Relaxed crystal structures

W3Si8N14 (P-6m2), relaxed in r2SCAN:
{"group": "P-6m2", "cell": {"a": 2.895, "c": 36.869}, "sites": [["W", "1a", 0, 0, 0], ["W", "2g", 0, 0, 0.2734], ["N", "2h", "1/3", "2/3", 0.0339], ["Si", "2h", "1/3", "2/3", 0.081], ["N", "2i", "2/3", "1/3", 0.0943], ["N", "2h", "1/3", "2/3", 0.1791], ["Si", "2i", "2/3", "1/3", 0.1924], ["N", "2i", "2/3", "1/3", 0.2395], ["N", "2i", "2/3", "1/3", 0.3074], ["Si", "2i", "2/3", "1/3", 0.3544], ["N", "2h", "1/3", "2/3", 0.3677], ["N", "2i", "2/3", "1/3", 0.4527], ["Si", "2h", "1/3", "2/3", 0.4672]]}

W4Si11N20 (P-3m1), relaxed in r2SCAN:
{"group": "P-3m1", "cell": {"a": 2.889, "c": 49.855}, "sites": [["Si", "1a", 0, 0, 0], ["N", "2d", "1/3", "2/3", 0.0194], ["Si", "2d", "1/3", "2/3", 0.0544], ["N", "2d", "2/3", "1/3", 0.0644], ["N", "2d", "1/3", "2/3", 0.1271], ["Si", "2d", "2/3", "1/3", 0.137], ["N", "2d", "2/3", "1/3", 0.1718], ["W", "2c", 0, 0, 0.1969], ["N", "2d", "2/3", "1/3", 0.2221], ["Si", "2d", "2/3", "1/3", 0.2568], ["N", "2d", "1/3", "2/3", 0.2667], ["N", "2d", "2/3", "1/3", 0.3292], ["Si", "2d", "1/3", "2/3", 0.3391], ["N", "2d", "1/3", "2/3", 0.3739], ["W", "2c", 0, 0, 0.399], ["N", "2d", "1/3", "2/3", 0.4242], ["Si", "2d", "1/3", "2/3", 0.459], ["N", "2d", "2/3", "1/3", 0.4689]]}

HgW7Si14N28 (P-6), relaxed in r2SCAN:
{"group": "P-6", "cell": {"a": 7.661, "c": 13.784}, "sites": [["Hg", "1b", 0, 0, 0.5], ["W", "1a", 0, 0, 0], ["W", "3j", 0.2857, 0.8571, 0], ["W", "3j", 0.7143, 0.1429, 0], ["N", "2h", "1/3", "2/3", 0.0908], ["N", "6l", 0.1905, 0.2381, 0.0908], ["N", "6l", 0.4762, 0.0952, 0.0908], ["Si", "2h", "1/3", "2/3", 0.2167], ["Si", "6l", 0.1905, 0.2381, 0.2167], ["Si", "6l", 0.4763, 0.0952, 0.2167], ["N", "2i", "2/3", "1/3", 0.2524], ["N", "6l", 0.8095, 0.7618, 0.2523], ["N", "6l", 0.5238, 0.9048, 0.2525]]}

HgMo7Si14N28 (P-6), relaxed in r2SCAN:
{"group": "P-6", "cell": {"a": 7.653, "c": 13.714}, "sites": [["Hg", "1b", 0, 0, 0.5], ["Mo", "1a", 0, 0, 0], ["Mo", "3j", 0.2857, 0.8571, 0], ["Mo", "3j", 0.7143, 0.1429, 0], ["N", "2h", "1/3", "2/3", 0.0908], ["N", "6l", 0.1905, 0.2381, 0.0908], ["N", "6l", 0.4763, 0.0952, 0.0908], ["Si", "2h", "1/3", "2/3", 0.2174], ["Si", "6l", 0.1905, 0.2381, 0.2173], ["Si", "6l", 0.4763, 0.0952, 0.2173], ["N", "2i", "2/3", "1/3", 0.2535], ["N", "6l", 0.8095, 0.7618, 0.2533], ["N", "6l", 0.5238, 0.9048, 0.2535]]}

HgCrMo6Si14N28 (P-6), relaxed in r2SCAN:
{"group": "P-6", "cell": {"a": 7.629, "c": 13.732}, "sites": [["Hg", "1b", 0, 0, 0.5], ["Cr", "1a", 0, 0, 0], ["Mo", "3j", 0.2835, 0.8575, 0], ["Mo", "3j", 0.7157, 0.142, 0], ["N", "2h", "1/3", "2/3", 0.09], ["N", "6l", 0.1853, 0.2314, 0.0886], ["N", "6l", 0.476, 0.0948, 0.0905], ["Si", "2h", "1/3", "2/3", 0.2161], ["Si", "6l", 0.1894, 0.2367, 0.2152], ["Si", "6l", 0.4763, 0.0952, 0.2168], ["N", "2i", "2/3", "1/3", 0.2532], ["N", "6l", 0.8094, 0.7618, 0.2526], ["N", "6l", 0.525, 0.9047, 0.2518]]}

VSiN3 (P-3m1), relaxed in r2SCAN:
{"group": "P-3m1", "cell": {"a": 2.886, "c": 15.052}, "sites": [["N", "2d", "1/3", "2/3", 0.1019], ["V", "2d", "2/3", "1/3", 0.1581], ["N", "2c", 0, 0, 0.2385], ["Si", "2c", 0, 0, 0.3534], ["N", "2d", "1/3", "2/3", 0.3869]]}

HgMo7Si14N28 (P-6m2), relaxed in r2SCAN:
{"group": "P-6m2", "cell": {"a": 2.895, "c": 74.737}, "sites": [["Hg", "1b", 0, 0, 0.5], ["Mo", "1a", 0, 0, 0], ["Mo", "2g", 0, 0, 0.1345], ["Mo", "2g", 0, 0, 0.2694], ["Mo", "2g", 0, 0, 0.4041], ["N", "2h", "1/3", "2/3", 0.0166], ["Si", "2h", "1/3", "2/3", 0.0399], ["N", "2i", "2/3", "1/3", 0.0465], ["N", "2h", "1/3", "2/3", 0.088], ["Si", "2i", "2/3", "1/3", 0.0946], ["N", "2i", "2/3", "1/3", 0.1178], ["N", "2i", "2/3", "1/3", 0.1511], ["Si", "2i", "2/3", "1/3", 0.1744], ["N", "2h", "1/3", "2/3", 0.181], ["N", "2i", "2/3", "1/3", 0.2229], ["Si", "2h", "1/3", "2/3", 0.2295], ["N", "2h", "1/3", "2/3", 0.2527], ["N", "2h", "1/3", "2/3", 0.286], ["Si", "2h", "1/3", "2/3", 0.3092], ["N", "2i", "2/3", "1/3", 0.3158], ["N", "2h", "1/3", "2/3", 0.3577], ["Si", "2i", "2/3", "1/3", 0.3642], ["N", "2i", "2/3", "1/3", 0.3875], ["N", "2i", "2/3", "1/3", 0.4208], ["Si", "2i", "2/3", "1/3", 0.444], ["N", "2h", "1/3", "2/3", 0.4506]]}
